Relaxed surfaces of SrTaO3 (Pm-3m)

Miller indices refer to the conventional cell with roughly a = 4.1 Å. A slab's termination, or an adsorbate's site, needn't be the most stable one. Unless it was free, the lattice is the bulk crystal's, which may come from another functional.

A (210) slab (24 O, 8 Sr and 8 Ta atoms), relaxed in RPBE with the first 14 atoms held:
40
Lattice="4.0923 0 0 0 18.3014 0 0 0 22.7205" pbc="T T F"
Sr 0 1.83 10.445
O 2.046 6.405 10.445
Sr 0 10.981 10.445
O 2.046 15.556 10.445
O 2.046 0 11.36
O 0 4.575 11.36
Ta 2.046 4.575 11.36
O 2.046 9.151 11.36
O 0 13.726 11.36
Ta 2.046 13.726 11.36
O 2.046 2.745 12.275
Sr 0 7.321 12.275
O 2.046 11.896 12.275
Sr 0 16.471 12.275
O 2.046 9.279 7.595
O 2.046 16.231 7.838
O 0 11.402 7.924
Ta 2.046 11.164 7.999
Sr 0 14.855 8.537
O 2.046 0.889 8.822
Sr 0 5.568 8.87
Ta 2.046 17.422 9.301
Ta 2.046 8.491 9.377
O 2.046 12.687 9.406
O 0 8.327 9.504
O 2.046 3.857 9.568
O 0 17.278 9.645
Ta 2.046 0.723 13.142
O 0 10.02 13.13
O 2.046 14.472 13.094
O 0 0.992 13.161
Ta 2.046 9.984 13.3
O 2.046 8.076 13.913
Sr 0 12.542 14.013
O 2.046 17.426 13.999
Sr 0 3.495 14.171
Ta 2.046 6.099 14.572
O 0 6.163 14.562
O 2.046 11.151 14.772
O 2.046 4.354 15.237

A (210) slab (24 O, 8 Sr and 8 Ta atoms), relaxed in RPBE with the first 23 atoms held:
40
Lattice="4.0923 0 0 0 18.3014 0 0 0 22.7205" pbc="T T F"
O 2.046 9.279 6.345
O 2.046 16.231 6.588
Ta 2.046 11.164 6.749
O 0 11.402 6.674
Sr 0 14.855 7.287
O 2.046 0.889 7.572
Sr 0 5.568 7.62
Ta 2.046 8.491 8.127
Ta 2.046 17.422 8.051
O 2.046 12.687 8.156
O 2.046 3.857 8.318
O 0 8.327 8.254
O 0 17.278 8.395
Sr 0 1.83 9.195
O 2.046 6.405 9.195
Sr 0 10.981 9.195
O 2.046 15.556 9.195
O 2.046 0 10.11
O 0 4.575 10.11
Ta 2.046 4.575 10.11
O 2.046 9.151 10.11
O 0 13.726 10.11
Ta 2.046 13.726 10.11
O 2.046 11.821 10.81
Sr 0 7.502 10.872
O 2.046 2.811 11.073
Sr 0 16.343 11.135
Ta 2.046 0.715 11.887
O 0 1.003 11.923
O 0 10.08 11.866
O 2.046 14.39 11.893
Ta 2.046 10.05 12.007
O 2.046 8.155 12.632
O 2.046 17.396 12.719
Sr 0 12.585 12.765
Sr 0 3.536 12.932
O 0 6.223 13.164
Ta 2.046 6.166 13.206
O 2.046 11.279 13.441
O 2.046 4.457 13.962

A (210) slab with N added as an adsorbate (1 N, 48 O, 16 Sr and 16 Ta atoms), relaxed in RPBE with the first 46 atoms held:
81
Lattice="8.1846 0 0 0 18.3014 0 0 0 22.7205" pbc="T T F"
O 2.046 9.279 6.345
O 6.138 9.279 6.345
O 2.046 16.231 6.588
O 6.138 16.231 6.588
Ta 2.046 11.164 6.749
Ta 6.138 11.164 6.749
O 0 11.402 6.674
O 4.092 11.402 6.674
Sr 0 14.855 7.287
Sr 4.092 14.855 7.287
O 2.046 0.889 7.572
O 6.138 0.889 7.572
Sr 0 5.568 7.62
Sr 4.092 5.568 7.62
Ta 2.046 8.491 8.127
Ta 6.138 8.491 8.127
Ta 2.046 17.422 8.051
Ta 6.138 17.422 8.051
O 2.046 12.687 8.156
O 6.138 12.687 8.156
O 2.046 3.857 8.318
O 6.138 3.857 8.318
O 0 8.327 8.254
O 4.092 8.327 8.254
O 0 17.278 8.395
O 4.092 17.278 8.395
Sr 0 1.83 9.195
Sr 4.092 1.83 9.195
O 2.046 6.405 9.195
O 6.138 6.405 9.195
Sr 0 10.981 9.195
Sr 4.092 10.981 9.195
O 2.046 15.556 9.195
O 6.138 15.556 9.195
O 2.046 0 10.11
O 6.138 0 10.11
O 0 4.575 10.11
Ta 2.046 4.575 10.11
O 4.092 4.575 10.11
Ta 6.138 4.575 10.11
O 2.046 9.151 10.11
O 6.138 9.151 10.11
O 0 13.726 10.11
Ta 2.046 13.726 10.11
O 4.092 13.726 10.11
Ta 6.138 13.726 10.11
O 2.046 11.812 10.759
O 6.138 11.788 10.757
Sr 4.105 7.536 10.858
Sr 8.173 7.536 10.858
O 2.045 2.906 11.075
O 6.139 2.877 11.093
Sr 0.237 16.624 11.11
Sr 3.858 16.623 11.111
Ta 6.138 0.755 11.809
O 0.001 10.138 11.848
O 4.091 10.138 11.848
O 4.174 1.107 11.918
O 8.102 1.103 11.919
O 6.138 14.244 11.926
O 2.046 14.327 11.9
Ta 2.046 10.142 12.01
Ta 6.138 10.097 12.014
Ta 2.047 0.921 12.25
O 6.139 8.209 12.65
O 2.046 8.284 12.708
O 2.047 17.372 12.658
O 6.135 17.494 12.729
Sr 4.12 12.72 12.777
Sr 8.157 12.72 12.777
Ta 6.14 6.205 13.229
O 4.099 6.308 13.154
O 8.177 6.308 13.154
Ta 2.048 6.349 13.288
O 6.138 11.319 13.437
O 2.046 11.367 13.425
Sr 0.207 3.465 13.478
Sr 3.886 3.463 13.483
N 2.046 1.846 13.824
O 6.139 4.494 13.977
O 2.046 4.86 14.366

A (210) slab (48 O, 16 Sr and 16 Ta atoms), relaxed in RPBE with the first 46 atoms held:
80
Lattice="8.1846 0 0 0 18.3014 0 0 0 22.7205" pbc="T T F"
O 2.046 9.279 6.345
O 6.138 9.279 6.345
O 2.046 16.231 6.588
O 6.138 16.231 6.588
Ta 2.046 11.164 6.749
Ta 6.138 11.164 6.749
O 0 11.402 6.674
O 4.092 11.402 6.674
Sr 0 14.855 7.287
Sr 4.092 14.855 7.287
O 2.046 0.889 7.572
O 6.138 0.889 7.572
Sr 0 5.568 7.62
Sr 4.092 5.568 7.62
Ta 2.046 8.491 8.127
Ta 6.138 8.491 8.127
Ta 2.046 17.422 8.051
Ta 6.138 17.422 8.051
O 2.046 12.687 8.156
O 6.138 12.687 8.156
O 2.046 3.857 8.318
O 6.138 3.857 8.318
O 0 8.327 8.254
O 4.092 8.327 8.254
O 0 17.278 8.395
O 4.092 17.278 8.395
Sr 0 1.83 9.195
Sr 4.092 1.83 9.195
O 2.046 6.405 9.195
O 6.138 6.405 9.195
Sr 0 10.981 9.195
Sr 4.092 10.981 9.195
O 2.046 15.556 9.195
O 6.138 15.556 9.195
O 2.046 0 10.11
O 6.138 0 10.11
O 0 4.575 10.11
Ta 2.046 4.575 10.11
O 4.092 4.575 10.11
Ta 6.138 4.575 10.11
O 2.046 9.151 10.11
O 6.138 9.151 10.11
O 0 13.726 10.11
Ta 2.046 13.726 10.11
O 4.092 13.726 10.11
Ta 6.138 13.726 10.11
O 2.052 11.817 10.801
O 6.144 11.818 10.801
Sr 0.01 7.507 10.873
Sr 4.102 7.506 10.873
O 2.071 2.821 11.081
O 6.163 2.821 11.081
Sr 0.15 16.369 11.132
Sr 4.243 16.371 11.129
Ta 2.186 0.711 11.893
Ta 6.279 0.711 11.893
O 0.035 1.002 11.906
O 4.127 1 11.905
O 0.007 10.089 11.863
O 4.099 10.089 11.863
O 2.012 14.373 11.897
O 6.104 14.373 11.897
Ta 2.053 10.059 12.006
Ta 6.145 10.059 12.006
O 2.065 8.167 12.636
O 6.157 8.167 12.636
O 2.094 17.387 12.711
O 6.189 17.387 12.711
Sr 0.009 12.601 12.768
Sr 4.101 12.602 12.768
Sr 0.049 3.536 12.958
Sr 4.142 3.534 12.958
O 0.026 6.235 13.168
Ta 2.067 6.182 13.213
O 4.119 6.235 13.168
Ta 6.159 6.182 13.213
O 2.052 11.288 13.438
O 6.144 11.289 13.438
O 2.084 4.472 13.965
O 6.177 4.472 13.965
